Relaxed surfaces of PdFe6Co3 (P4/mmm)

Miller indices refer to the conventional cell with roughly a = 2.8 Å, c = 14.8 Å. A slab's termination, or an adsorbate's site, needn't be the most stable one. Unless it was free, the lattice is the bulk crystal's, which may come from another functional.

A (001) slab with H added as an adsorbate (30 Co, 60 Fe, 1 H and 10 Pd atoms, net moment 3.1 μB), relaxed in r2SCAN with the first 50 atoms held:
101
Lattice="2.8221 5.6441 0 -5.6441 2.8221 0 0 0 42.7473" pbc="T T F"
Pd 0 0 5.972
Pd -2.822 2.822 5.972
Pd 0 2.822 5.972
Pd -2.822 5.644 5.972
Pd 0 5.644 5.972
Fe -1.411 1.411 7.593
Fe -4.233 4.233 7.593
Fe -1.411 4.233 7.593
Fe 1.411 4.233 7.593
Fe -1.411 7.055 7.593
Fe 0 0 9.17
Fe -2.822 2.822 9.17
Fe 0 2.822 9.17
Fe -2.822 5.644 9.17
Fe 0 5.644 9.17
Co -1.411 1.411 10.591
Co -4.233 4.233 10.591
Co -1.411 4.233 10.591
Co 1.411 4.233 10.591
Co -1.411 7.055 10.591
Fe 0 0 12.016
Fe -2.822 2.822 12.016
Fe 0 2.822 12.016
Fe -2.822 5.644 12.016
Fe 0 5.644 12.016
Co -1.411 1.411 13.441
Co -4.233 4.233 13.441
Co -1.411 4.233 13.441
Co 1.411 4.233 13.441
Co -1.411 7.055 13.441
Fe 0 0 14.866
Fe -2.822 2.822 14.866
Fe 0 2.822 14.866
Fe -2.822 5.644 14.866
Fe 0 5.644 14.866
Co -1.411 1.411 16.291
Co -4.233 4.233 16.291
Co -1.411 4.233 16.291
Co 1.411 4.233 16.291
Co -1.411 7.055 16.291
Fe 0 0 17.717
Fe -2.822 2.822 17.717
Fe 0 2.822 17.717
Fe -2.822 5.644 17.717
Fe 0 5.644 17.717
Fe -1.411 1.411 19.255
Fe -4.233 4.233 19.255
Fe -1.411 4.233 19.255
Fe 1.411 4.233 19.255
Fe -1.411 7.055 19.255
Pd 0 0 20.989
Pd -2.823 2.822 20.991
Pd 0 2.823 20.987
Pd -2.822 5.644 20.987
Pd 0.001 5.644 20.991
Fe -1.41 1.412 22.727
Fe -4.233 4.233 22.728
Fe -1.411 4.233 22.727
Fe 1.411 4.233 22.728
Fe -1.412 7.055 22.727
Fe 0 0 24.256
Fe -2.822 2.822 24.257
Fe 0 2.822 24.255
Fe -2.822 5.644 24.255
Fe 0 5.644 24.257
Co -1.411 1.411 25.684
Co -4.233 4.233 25.685
Co -1.411 4.233 25.685
Co 1.411 4.233 25.685
Co -1.411 7.055 25.684
Fe 0 0 27.109
Fe -2.822 2.823 27.109
Fe 0 2.821 27.108
Fe -2.822 5.645 27.108
Fe 0 5.643 27.109
Co -1.412 1.409 28.525
Co -4.233 4.234 28.529
Co -1.411 4.233 28.525
Co 1.411 4.232 28.529
Co -1.41 7.057 28.525
Fe 0 0 29.965
Fe -2.82 2.825 29.964
Fe -0.003 2.818 29.959
Fe -2.82 5.648 29.959
Fe -0.002 5.641 29.964
Co -1.418 1.405 31.358
Co -4.23 4.239 31.372
Co -1.411 4.233 31.352
Co 1.408 4.227 31.372
Co -1.404 7.061 31.358
Fe 0 0 32.805
Fe -2.806 2.835 32.821
Fe -0.03 2.812 32.791
Fe -0.017 5.632 32.821
Fe -2.792 5.654 32.791
Fe -1.411 4.233 34.231
Fe -1.406 1.24 34.254
Fe 1.436 4.091 34.321
Fe -4.258 4.375 34.321
Fe -1.416 7.226 34.254
H 1.411 2.822 35.502

A (001) slab with H added as an adsorbate (30 Co, 60 Fe, 1 H and 10 Pd atoms, net moment 3.3 μB), relaxed in r2SCAN with the first 50 atoms held:
101
Lattice="2.8221 5.6441 0 -5.6441 2.8221 0 0 0 42.7473" pbc="T T F"
Pd 0 0 5.972
Pd -2.822 2.822 5.972
Pd 0 2.822 5.972
Pd -2.822 5.644 5.972
Pd 0 5.644 5.972
Fe -1.411 1.411 7.593
Fe -4.233 4.233 7.593
Fe -1.411 4.233 7.593
Fe 1.411 4.233 7.593
Fe -1.411 7.055 7.593
Fe 0 0 9.17
Fe -2.822 2.822 9.17
Fe 0 2.822 9.17
Fe -2.822 5.644 9.17
Fe 0 5.644 9.17
Co -1.411 1.411 10.591
Co -4.233 4.233 10.591
Co -1.411 4.233 10.591
Co 1.411 4.233 10.591
Co -1.411 7.055 10.591
Fe 0 0 12.016
Fe -2.822 2.822 12.016
Fe 0 2.822 12.016
Fe -2.822 5.644 12.016
Fe 0 5.644 12.016
Co -1.411 1.411 13.441
Co -4.233 4.233 13.441
Co -1.411 4.233 13.441
Co 1.411 4.233 13.441
Co -1.411 7.055 13.441
Fe 0 0 14.866
Fe -2.822 2.822 14.866
Fe 0 2.822 14.866
Fe -2.822 5.644 14.866
Fe 0 5.644 14.866
Co -1.411 1.411 16.291
Co -4.233 4.233 16.291
Co -1.411 4.233 16.291
Co 1.411 4.233 16.291
Co -1.411 7.055 16.291
Fe 0 0 17.717
Fe -2.822 2.822 17.717
Fe 0 2.822 17.717
Fe -2.822 5.644 17.717
Fe 0 5.644 17.717
Fe -1.411 1.411 19.255
Fe -4.233 4.233 19.255
Fe -1.411 4.233 19.255
Fe 1.411 4.233 19.255
Fe -1.411 7.055 19.255
Pd 0 0 20.983
Pd -2.822 2.822 20.984
Pd 0 2.822 20.984
Pd -2.823 5.644 20.984
Pd 0 5.645 20.984
Fe -1.411 1.411 22.72
Fe -4.233 4.233 22.72
Fe -1.411 4.233 22.719
Fe 1.411 4.233 22.72
Fe -1.411 7.055 22.72
Fe -0.001 0 24.248
Fe -2.823 2.822 24.247
Fe 0 2.822 24.247
Fe -2.823 5.644 24.247
Fe -0.001 5.645 24.247
Co -1.412 1.412 25.676
Co -4.233 4.234 25.676
Co -1.412 4.233 25.675
Co 1.41 4.233 25.676
Co -1.412 7.055 25.676
Fe -0.001 0 27.098
Fe -2.822 2.822 27.098
Fe 0 2.823 27.097
Fe -2.823 5.644 27.097
Fe -0.002 5.645 27.098
Co -1.411 1.412 28.514
Co -4.233 4.232 28.514
Co -1.412 4.234 28.518
Co 1.409 4.235 28.514
Co -1.413 7.055 28.514
Fe -0.001 0 29.95
Fe -2.819 2.816 29.949
Fe 0.006 2.826 29.949
Fe -2.83 5.641 29.949
Fe -0.005 5.651 29.95
Co -1.395 1.414 31.345
Co -4.231 4.215 31.345
Co 1.407 4.252 31.345
Co -1.43 7.053 31.345
Co -1.412 4.234 31.36
Fe -0.001 0.001 32.831
Fe -2.803 2.781 32.793
Fe 0.039 2.841 32.788
Fe -2.863 5.625 32.788
Fe -0.021 5.687 32.794
Fe -1.272 1.525 34.249
Fe 1.282 4.347 34.249
Fe -1.553 6.944 34.249
Fe -4.105 4.117 34.251
Fe -1.413 4.235 34.27
H 2.82 5.642 34.653

A (001) slab (30 Co, 60 Fe and 10 Pd atoms, net moment 3.1 μB), relaxed in r2SCAN with the first 50 atoms held:
100
Lattice="2.8221 5.6441 0 -5.6441 2.8221 0 0 0 42.7473" pbc="T T F"
Pd 0 0 5.972
Pd -2.822 2.822 5.972
Pd 0 2.822 5.972
Pd -2.822 5.644 5.972
Pd 0 5.644 5.972
Fe -1.411 1.411 7.593
Fe -4.233 4.233 7.593
Fe -1.411 4.233 7.593
Fe 1.411 4.233 7.593
Fe -1.411 7.055 7.593
Fe 0 0 9.17
Fe -2.822 2.822 9.17
Fe 0 2.822 9.17
Fe -2.822 5.644 9.17
Fe 0 5.644 9.17
Co -1.411 1.411 10.591
Co -4.233 4.233 10.591
Co -1.411 4.233 10.591
Co 1.411 4.233 10.591
Co -1.411 7.055 10.591
Fe 0 0 12.016
Fe -2.822 2.822 12.016
Fe 0 2.822 12.016
Fe -2.822 5.644 12.016
Fe 0 5.644 12.016
Co -1.411 1.411 13.441
Co -4.233 4.233 13.441
Co -1.411 4.233 13.441
Co 1.411 4.233 13.441
Co -1.411 7.055 13.441
Fe 0 0 14.866
Fe -2.822 2.822 14.866
Fe 0 2.822 14.866
Fe -2.822 5.644 14.866
Fe 0 5.644 14.866
Co -1.411 1.411 16.291
Co -4.233 4.233 16.291
Co -1.411 4.233 16.291
Co 1.411 4.233 16.291
Co -1.411 7.055 16.291
Fe 0 0 17.717
Fe -2.822 2.822 17.717
Fe 0 2.822 17.717
Fe -2.822 5.644 17.717
Fe 0 5.644 17.717
Fe -1.411 1.411 19.255
Fe -4.233 4.233 19.255
Fe -1.411 4.233 19.255
Fe 1.411 4.233 19.255
Fe -1.411 7.055 19.255
Pd 0 0 20.984
Pd -2.822 2.822 20.984
Pd 0 2.822 20.984
Pd -2.822 5.644 20.984
Pd 0 5.644 20.984
Fe -1.411 1.411 22.72
Fe -4.233 4.233 22.721
Fe -1.411 4.233 22.721
Fe 1.411 4.233 22.721
Fe -1.411 7.055 22.72
Fe 0 0 24.247
Fe -2.822 2.822 24.248
Fe 0 2.822 24.247
Fe -2.822 5.644 24.247
Fe 0 5.644 24.248
Co -1.411 1.411 25.676
Co -4.233 4.233 25.676
Co -1.411 4.233 25.676
Co 1.411 4.233 25.676
Co -1.411 7.055 25.676
Fe 0 0 27.098
Fe -2.822 2.822 27.098
Fe 0 2.822 27.098
Fe -2.822 5.644 27.098
Fe 0 5.644 27.098
Co -1.411 1.41 28.514
Co -4.232 4.234 28.516
Co -1.411 4.233 28.514
Co 1.41 4.232 28.516
Co -1.411 7.056 28.514
Fe 0 0 29.95
Fe -2.82 2.824 29.949
Fe -0.003 5.642 29.949
Fe -0.001 2.818 29.95
Fe -2.821 5.648 29.95
Co -1.414 1.404 31.344
Co -1.411 4.233 31.346
Co -1.408 7.062 31.344
Co -4.225 4.236 31.356
Co 1.403 4.23 31.356
Fe 0 0 32.785
Fe -2.803 2.817 32.807
Fe -0.024 2.801 32.802
Fe -0.019 5.649 32.807
Fe -2.798 5.666 32.802
Fe -1.411 4.233 34.249
Fe -1.376 1.245 34.259
Fe 1.335 4.168 34.252
Fe -4.157 4.299 34.252
Fe -1.446 7.221 34.259

A (001) slab with N added as an adsorbate (30 Co, 60 Fe, 1 N and 10 Pd atoms, net moment 2.9 μB), relaxed in r2SCAN with the first 50 atoms held:
101
Lattice="2.8221 5.6441 0 -5.6441 2.8221 0 0 0 42.7473" pbc="T T F"
Pd 0 0 5.972
Pd -2.822 2.822 5.972
Pd 0 2.822 5.972
Pd -2.822 5.644 5.972
Pd 0 5.644 5.972
Fe -1.411 1.411 7.593
Fe -4.233 4.233 7.593
Fe -1.411 4.233 7.593
Fe 1.411 4.233 7.593
Fe -1.411 7.055 7.593
Fe 0 0 9.17
Fe -2.822 2.822 9.17
Fe 0 2.822 9.17
Fe -2.822 5.644 9.17
Fe 0 5.644 9.17
Co -1.411 1.411 10.591
Co -4.233 4.233 10.591
Co -1.411 4.233 10.591
Co 1.411 4.233 10.591
Co -1.411 7.055 10.591
Fe 0 0 12.016
Fe -2.822 2.822 12.016
Fe 0 2.822 12.016
Fe -2.822 5.644 12.016
Fe 0 5.644 12.016
Co -1.411 1.411 13.441
Co -4.233 4.233 13.441
Co -1.411 4.233 13.441
Co 1.411 4.233 13.441
Co -1.411 7.055 13.441
Fe 0 0 14.866
Fe -2.822 2.822 14.866
Fe 0 2.822 14.866
Fe -2.822 5.644 14.866
Fe 0 5.644 14.866
Co -1.411 1.411 16.291
Co -4.233 4.233 16.291
Co -1.411 4.233 16.291
Co 1.411 4.233 16.291
Co -1.411 7.055 16.291
Fe 0 0 17.717
Fe -2.822 2.822 17.717
Fe 0 2.822 17.717
Fe -2.822 5.644 17.717
Fe 0 5.644 17.717
Fe -1.411 1.411 19.255
Fe -4.233 4.233 19.255
Fe -1.411 4.233 19.255
Fe 1.411 4.233 19.255
Fe -1.411 7.055 19.255
Pd 0 0 20.988
Pd -2.822 2.822 20.987
Pd 0 2.822 20.987
Pd -2.822 5.644 20.987
Pd 0 5.644 20.988
Fe -1.411 1.41 22.723
Fe -4.233 4.233 22.723
Fe -1.411 4.233 22.723
Fe 1.411 4.233 22.723
Fe -1.411 7.055 22.722
Fe -5.643 2.822 24.251
Fe -2.822 2.821 24.25
Fe 0 2.822 24.251
Fe -2.822 5.644 24.25
Fe 0 5.644 24.251
Co -1.411 1.41 25.677
Co -4.233 4.232 25.677
Co -1.411 4.233 25.677
Co 1.411 4.233 25.677
Co -1.411 7.055 25.678
Fe 0 0 27.1
Fe -2.821 2.822 27.1
Fe 0 2.821 27.1
Fe -2.823 5.644 27.1
Fe 0 5.643 27.1
Co -1.411 1.408 28.519
Co -4.231 4.233 28.518
Co -1.412 4.233 28.518
Co 1.412 4.235 28.519
Co -1.411 7.055 28.514
Fe 0 2.821 29.946
Fe -5.639 2.823 29.953
Fe -2.821 2.817 29.952
Fe -2.823 5.649 29.951
Fe -0.005 5.642 29.953
Co -1.416 1.402 31.359
Co -4.223 4.228 31.352
Co -1.42 4.239 31.351
Co 1.416 4.241 31.361
Co -1.41 7.055 31.36
Fe -0.001 2.821 32.696
Fe -2.836 2.822 32.816
Fe -2.806 5.646 32.818
Fe -0.001 5.65 32.827
Fe -2.821 8.459 32.827
Fe -1.401 7.072 34.244
Fe -1.34 1.355 34.346
Fe -1.37 4.106 34.259
Fe 1.341 4.288 34.348
Fe -4.277 4.362 34.26
N -0.001 2.823 34.748

A (001) slab (30 Co, 60 Fe and 10 Pd atoms, net moment 3.2 μB), relaxed in r2SCAN with the first 50 atoms held:
100
Lattice="2.8221 5.6441 0 -5.6441 2.8221 0 0 0 42.7473" pbc="T T F"
Pd 0 0 5.972
Pd -2.822 2.822 5.972
Pd 0 2.822 5.972
Pd -2.822 5.644 5.972
Pd 0 5.644 5.972
Fe -1.411 1.411 7.593
Fe -4.233 4.233 7.593
Fe -1.411 4.233 7.593
Fe 1.411 4.233 7.593
Fe -1.411 7.055 7.593
Fe 0 0 9.17
Fe -2.822 2.822 9.17
Fe 0 2.822 9.17
Fe -2.822 5.644 9.17
Fe 0 5.644 9.17
Co -1.411 1.411 10.591
Co -4.233 4.233 10.591
Co -1.411 4.233 10.591
Co 1.411 4.233 10.591
Co -1.411 7.055 10.591
Fe 0 0 12.016
Fe -2.822 2.822 12.016
Fe 0 2.822 12.016
Fe -2.822 5.644 12.016
Fe 0 5.644 12.016
Co -1.411 1.411 13.441
Co -4.233 4.233 13.441
Co -1.411 4.233 13.441
Co 1.411 4.233 13.441
Co -1.411 7.055 13.441
Fe 0 0 14.866
Fe -2.822 2.822 14.866
Fe 0 2.822 14.866
Fe -2.822 5.644 14.866
Fe 0 5.644 14.866
Co -1.411 1.411 16.291
Co -4.233 4.233 16.291
Co -1.411 4.233 16.291
Co 1.411 4.233 16.291
Co -1.411 7.055 16.291
Fe 0 0 17.717
Fe -2.822 2.822 17.717
Fe 0 2.822 17.717
Fe -2.822 5.644 17.717
Fe 0 5.644 17.717
Fe -1.411 1.411 19.255
Fe -4.233 4.233 19.255
Fe -1.411 4.233 19.255
Fe 1.411 4.233 19.255
Fe -1.411 7.055 19.255
Pd 0 0.002 20.983
Pd -2.822 2.824 20.983
Pd 0 2.824 20.983
Pd -2.822 5.646 20.983
Pd 0 5.646 20.983
Fe -1.411 1.415 22.719
Fe -4.234 4.237 22.719
Fe -1.411 4.237 22.719
Fe 1.411 4.237 22.719
Fe -1.411 7.058 22.719
Fe 0 0.006 24.246
Fe -2.822 2.828 24.246
Fe 0 2.827 24.246
Fe -2.822 5.65 24.246
Fe 0 5.65 24.246
Co -1.411 1.417 25.674
Co -4.234 4.239 25.674
Co -1.411 4.239 25.674
Co 1.411 4.239 25.674
Co -1.412 7.061 25.674
Fe -0.001 0.007 27.096
Fe -2.822 2.829 27.096
Fe 0 2.829 27.096
Fe -2.822 5.652 27.096
Fe -0.001 5.651 27.096
Co -1.412 1.418 28.511
Co -4.232 4.242 28.511
Co -1.411 4.24 28.511
Co 1.411 4.241 28.515
Co -1.412 7.064 28.511
Fe -0.003 0.012 29.947
Fe -2.822 2.831 29.946
Fe 0.002 2.827 29.947
Fe -0.003 5.649 29.948
Fe -2.819 5.656 29.946
Co -1.421 1.414 31.341
Co -4.222 4.246 31.34
Co -1.406 4.232 31.339
Co -1.416 7.073 31.339
Co 1.411 4.241 31.361
Fe -0.01 0.039 32.793
Fe -2.82 2.832 32.801
Fe 0.01 2.801 32.791
Fe -0.039 5.644 32.802
Fe -2.783 5.66 32.798
Fe -1.51 1.331 34.246
Fe -1.342 4.094 34.242
Fe 1.402 4.232 34.248
Fe -4.129 4.327 34.242
Fe -1.473 7.21 34.234
